Relaxed structures from a DFT study of SiF(CH3)2 adsorbed on Mo(110)

They can include metastable forms and reference structures, such as a clean host or a free molecule. Learned potentials proposed many of the starting structures, and made any amorphous part.

A slab (C2FH6Mo64Si), relaxed in rev-vdW-DF2 with the first 32 atoms held:
74
Lattice="10.9074 0 0 -3.6358 10.2836 0 0 0 25" pbc="T T F"
Mo 0 0 6
Mo 2.727 0 6
Mo 5.454 0 6
Mo 8.181 0 6
Mo -0.909 2.571 6
Mo 1.818 2.571 6
Mo 4.545 2.571 6
Mo 7.272 2.571 6
Mo -1.818 5.142 6
Mo 0.909 5.142 6
Mo 3.636 5.142 6
Mo 6.363 5.142 6
Mo -2.727 7.713 6
Mo 0 7.713 6
Mo 2.727 7.713 6
Mo 5.454 7.713 6
Mo 0.909 1.285 8.226
Mo 3.636 1.285 8.226
Mo 6.363 1.285 8.226
Mo 9.089 1.285 8.226
Mo 0 3.856 8.226
Mo 2.727 3.856 8.226
Mo 5.454 3.856 8.226
Mo 8.181 3.856 8.226
Mo -0.909 6.427 8.226
Mo 1.818 6.427 8.226
Mo 4.545 6.427 8.226
Mo 7.272 6.427 8.226
Mo -1.818 8.998 8.226
Mo 0.909 8.998 8.226
Mo 3.636 8.998 8.226
Mo 6.363 8.998 8.226
Mo 2.725 0.001 10.464
Mo 5.448 0.006 10.469
Mo 8.181 0 10.455
Mo 10.903 0.001 10.461
Mo -0.907 2.569 10.454
Mo 1.82 2.563 10.465
Mo 4.539 2.575 10.471
Mo 7.264 2.575 10.469
Mo -1.816 5.141 10.462
Mo 0.912 5.14 10.457
Mo 3.644 5.143 10.465
Mo 6.361 5.144 10.464
Mo 0.002 7.711 10.462
Mo 2.729 7.712 10.454
Mo 5.451 7.716 10.461
Mo 8.178 7.715 10.47
Mo 0.878 1.288 12.591
Mo 6.393 1.264 12.571
Mo 9.093 1.284 12.607
Mo 0.003 3.857 12.601
Mo 2.713 3.866 12.608
Mo 8.21 3.859 12.577
Mo -0.909 6.427 12.597
Mo 1.819 6.424 12.601
Mo 7.279 6.439 12.594
Mo 4.532 6.456 12.591
Mo -1.827 8.988 12.594
Mo 0.917 8.97 12.577
Mo 3.638 8.995 12.607
Mo 6.352 9.005 12.603
Mo 3.62 1.263 12.695
Mo 5.469 3.879 12.695
H 3.617 0.312 14.65
H 6.366 4.199 14.651
Si 3.972 2.976 14.766
C 3.878 1.157 15.354
C 5.656 3.671 15.354
H 4.823 0.851 15.824
H 6.258 2.882 15.825
F 2.916 3.722 15.781
H 3.055 1.125 16.086
H 5.411 4.457 16.086

A slab (C2FH6Mo64Si), relaxed in rev-vdW-DF2 with the first 32 atoms held:
74
Lattice="10.9074 0 0 -3.6358 10.2836 0 0 0 25" pbc="T T F"
Mo 0 0 6
Mo 2.727 0 6
Mo 5.454 0 6
Mo 8.181 0 6
Mo -0.909 2.571 6
Mo 1.818 2.571 6
Mo 4.545 2.571 6
Mo 7.272 2.571 6
Mo -1.818 5.142 6
Mo 0.909 5.142 6
Mo 3.636 5.142 6
Mo 6.363 5.142 6
Mo -2.727 7.713 6
Mo 0 7.713 6
Mo 2.727 7.713 6
Mo 5.454 7.713 6
Mo 0.909 1.285 8.226
Mo 3.636 1.285 8.226
Mo 6.363 1.285 8.226
Mo 9.089 1.285 8.226
Mo 0 3.856 8.226
Mo 2.727 3.856 8.226
Mo 5.454 3.856 8.226
Mo 8.181 3.856 8.226
Mo -0.909 6.427 8.226
Mo 1.818 6.427 8.226
Mo 4.545 6.427 8.226
Mo 7.272 6.427 8.226
Mo -1.818 8.998 8.226
Mo 0.909 8.998 8.226
Mo 3.636 8.998 8.226
Mo 6.363 8.998 8.226
Mo 2.729 -0.001 10.466
Mo 8.178 0.002 10.457
Mo 10.905 0.001 10.464
Mo 1.825 2.565 10.469
Mo 4.554 2.567 10.478
Mo 7.276 2.584 10.453
Mo 9.996 2.572 10.452
Mo -1.816 5.143 10.463
Mo 0.908 5.142 10.454
Mo 3.642 5.138 10.466
Mo 6.361 5.142 10.465
Mo -2.723 7.712 10.47
Mo 0.001 7.707 10.461
Mo 2.725 7.712 10.455
Mo 5.452 7.713 10.464
Mo 1.808 10.279 10.459
Mo 0.88 1.281 12.574
Mo 6.369 1.262 12.609
Mo 9.074 1.284 12.603
Mo 8.202 3.847 12.585
Mo -0.01 3.857 12.604
Mo 2.695 3.881 12.565
Mo -0.902 6.42 12.605
Mo 1.817 6.432 12.606
Mo 4.545 6.444 12.592
Mo 7.277 6.442 12.601
Mo -1.824 8.988 12.598
Mo 0.917 8.972 12.593
Mo 3.637 8.992 12.601
Mo 6.364 8.998 12.6
Mo 3.635 1.269 12.711
Mo 5.451 3.882 12.662
H 2.65 1.294 14.645
Si 5.268 1.954 14.827
F 5.256 3.663 14.994
C 3.49 1.506 15.371
H 3.538 0.603 15.998
H 3.111 2.356 15.961
H 7.389 1.801 16.127
H 6.392 0.342 16.347
C 6.362 1.438 16.269
H 5.96 1.853 17.208

A slab (C2FH6Mo64Si), relaxed in rev-vdW-DF2 with the first 32 atoms held:
74
Lattice="10.9074 0 0 -3.6358 10.2836 0 0 0 25" pbc="T T F"
Mo 0 0 6
Mo 2.727 0 6
Mo 5.454 0 6
Mo 8.181 0 6
Mo -0.909 2.571 6
Mo 1.818 2.571 6
Mo 4.545 2.571 6
Mo 7.272 2.571 6
Mo -1.818 5.142 6
Mo 0.909 5.142 6
Mo 3.636 5.142 6
Mo 6.363 5.142 6
Mo -2.727 7.713 6
Mo 0 7.713 6
Mo 2.727 7.713 6
Mo 5.454 7.713 6
Mo 0.909 1.285 8.226
Mo 3.636 1.285 8.226
Mo 6.363 1.285 8.226
Mo 9.089 1.285 8.226
Mo 0 3.856 8.226
Mo 2.727 3.856 8.226
Mo 5.454 3.856 8.226
Mo 8.181 3.856 8.226
Mo -0.909 6.427 8.226
Mo 1.818 6.427 8.226
Mo 4.545 6.427 8.226
Mo 7.272 6.427 8.226
Mo -1.818 8.998 8.226
Mo 0.909 8.998 8.226
Mo 3.636 8.998 8.226
Mo 6.363 8.998 8.226
Mo -0.002 0.003 10.47
Mo 8.181 0.002 10.463
Mo 1.817 2.573 10.466
Mo 4.537 2.576 10.469
Mo 7.272 2.57 10.454
Mo 9.993 2.57 10.461
Mo -1.818 5.14 10.455
Mo 0.908 5.131 10.46
Mo 3.629 5.148 10.478
Mo 6.357 5.146 10.466
Mo -2.727 7.711 10.464
Mo 0.002 7.711 10.457
Mo 2.738 7.721 10.454
Mo 5.454 7.711 10.466
Mo -0.907 10.282 10.464
Mo 1.82 10.282 10.452
Mo 0.901 1.277 12.598
Mo 3.642 1.257 12.574
Mo 6.367 1.276 12.604
Mo 9.08 1.29 12.605
Mo 5.488 3.833 12.565
Mo -0.028 3.855 12.593
Mo 8.186 3.857 12.606
Mo -0.916 6.426 12.601
Mo 1.795 6.426 12.609
Mo 7.288 6.434 12.592
Mo -1.818 9 12.6
Mo 0.913 8.982 12.603
Mo 3.62 9.016 12.585
Mo 6.375 9.008 12.601
Mo 2.711 3.85 12.71
Mo 4.571 6.434 12.662
H 3.057 2.932 14.647
Si 2.819 5.617 14.828
F 4.436 6.175 14.992
C 2.985 3.793 15.375
H 2.12 3.54 16.008
H 3.915 3.718 15.961
H 1.993 7.575 16.131
H 0.923 6.165 16.337
C 1.973 6.485 16.268
H 2.49 6.231 17.208

A slab (C2FH6Mo64Si), relaxed in rev-vdW-DF2 with the first 32 atoms held:
74
Lattice="10.9074 0 0 -3.6358 10.2836 0 0 0 25" pbc="T T F"
Mo 0 0 6
Mo 2.727 0 6
Mo 5.454 0 6
Mo 8.181 0 6
Mo -0.909 2.571 6
Mo 1.818 2.571 6
Mo 4.545 2.571 6
Mo 7.272 2.571 6
Mo -1.818 5.142 6
Mo 0.909 5.142 6
Mo 3.636 5.142 6
Mo 6.363 5.142 6
Mo -2.727 7.713 6
Mo 0 7.713 6
Mo 2.727 7.713 6
Mo 5.454 7.713 6
Mo 0.909 1.285 8.226
Mo 3.636 1.285 8.226
Mo 6.363 1.285 8.226
Mo 9.089 1.285 8.226
Mo 0 3.856 8.226
Mo 2.727 3.856 8.226
Mo 5.454 3.856 8.226
Mo 8.181 3.856 8.226
Mo -0.909 6.427 8.226
Mo 1.818 6.427 8.226
Mo 4.545 6.427 8.226
Mo 7.272 6.427 8.226
Mo -1.818 8.998 8.226
Mo 0.909 8.998 8.226
Mo 3.636 8.998 8.226
Mo 6.363 8.998 8.226
Mo 0.007 0.023 10.436
Mo 5.454 -0.001 10.461
Mo 8.184 -0.001 10.461
Mo -0.908 2.571 10.454
Mo 1.824 2.577 10.464
Mo 4.546 2.574 10.467
Mo 7.274 2.571 10.461
Mo 0.909 5.14 10.457
Mo 3.632 5.141 10.461
Mo 6.355 5.15 10.474
Mo 9.081 5.148 10.466
Mo 0.002 7.713 10.458
Mo 2.733 7.708 10.463
Mo 5.459 7.7 10.473
Mo 8.176 7.716 10.473
Mo -0.909 10.28 10.465
Mo 0.89 1.275 12.593
Mo 3.636 1.283 12.605
Mo 6.358 1.286 12.602
Mo 9.09 1.266 12.607
Mo 0.003 3.846 12.599
Mo 2.716 3.845 12.601
Mo 5.449 3.839 12.588
Mo 8.186 3.831 12.575
Mo -0.871 6.428 12.581
Mo 1.801 6.425 12.591
Mo -1.797 8.999 12.599
Mo 0.908 9.002 12.608
Mo 3.618 9.022 12.589
Mo 6.345 9.005 12.614
Mo 4.516 6.415 12.652
Mo 7.3 6.436 12.698
H 7.977 5.667 14.652
Si 6.131 7.612 14.813
F 4.662 6.735 14.98
C 7.393 6.295 15.387
H 6.854 5.561 16.006
H 8.17 6.803 15.979
H 5.179 9.538 16.083
C 6.01 8.836 16.238
H 6.942 9.416 16.314
H 5.847 8.286 17.18

A slab (C2FH6Mo64Si), relaxed in rev-vdW-DF2 with the first 32 atoms held:
74
Lattice="10.9074 0 0 -3.6358 10.2836 0 0 0 25" pbc="T T F"
Mo 0 0 6
Mo 2.727 0 6
Mo 5.454 0 6
Mo 8.181 0 6
Mo -0.909 2.571 6
Mo 1.818 2.571 6
Mo 4.545 2.571 6
Mo 7.272 2.571 6
Mo -1.818 5.142 6
Mo 0.909 5.142 6
Mo 3.636 5.142 6
Mo 6.363 5.142 6
Mo -2.727 7.713 6
Mo 0 7.713 6
Mo 2.727 7.713 6
Mo 5.454 7.713 6
Mo 0.909 1.285 8.226
Mo 3.636 1.285 8.226
Mo 6.363 1.285 8.226
Mo 9.089 1.285 8.226
Mo 0 3.856 8.226
Mo 2.727 3.856 8.226
Mo 5.454 3.856 8.226
Mo 8.181 3.856 8.226
Mo -0.909 6.427 8.226
Mo 1.818 6.427 8.226
Mo 4.545 6.427 8.226
Mo 7.272 6.427 8.226
Mo -1.818 8.998 8.226
Mo 0.909 8.998 8.226
Mo 3.636 8.998 8.226
Mo 6.363 8.998 8.226
Mo 5.445 0.004 10.478
Mo 8.173 0.006 10.469
Mo -0.907 2.57 10.464
Mo 1.82 2.569 10.457
Mo 4.555 2.576 10.459
Mo 7.269 2.571 10.466
Mo 0.91 5.142 10.464
Mo 3.638 5.143 10.456
Mo 6.362 5.147 10.461
Mo 9.086 5.143 10.47
Mo 0.002 7.713 10.465
Mo 2.721 7.717 10.466
Mo 5.455 7.713 10.454
Mo 8.178 7.711 10.463
Mo -3.633 10.282 10.452
Mo -0.914 10.27 10.453
Mo 0.925 1.287 12.603
Mo 3.629 1.308 12.609
Mo 9.118 1.29 12.574
Mo -0.001 3.857 12.6
Mo 2.726 3.863 12.601
Mo 5.445 3.883 12.593
Mo 8.186 3.867 12.598
Mo -0.914 6.413 12.601
Mo 1.817 6.41 12.592
Mo 4.546 6.423 12.606
Mo 7.265 6.435 12.605
Mo -1.84 9.007 12.585
Mo 3.668 8.974 12.565
Mo 6.373 8.998 12.604
Mo 6.364 1.302 12.71
Mo 0.911 8.972 12.661
H 7.351 1.273 14.644
Si 4.733 0.617 14.826
F 1.105 9.192 14.995
C 6.512 1.06 15.371
H 6.89 0.206 15.958
H 6.467 1.96 16.002
H 2.61 0.795 16.122
C 3.643 1.139 16.269
H 3.632 2.236 16.353
H 4.037 0.711 17.205
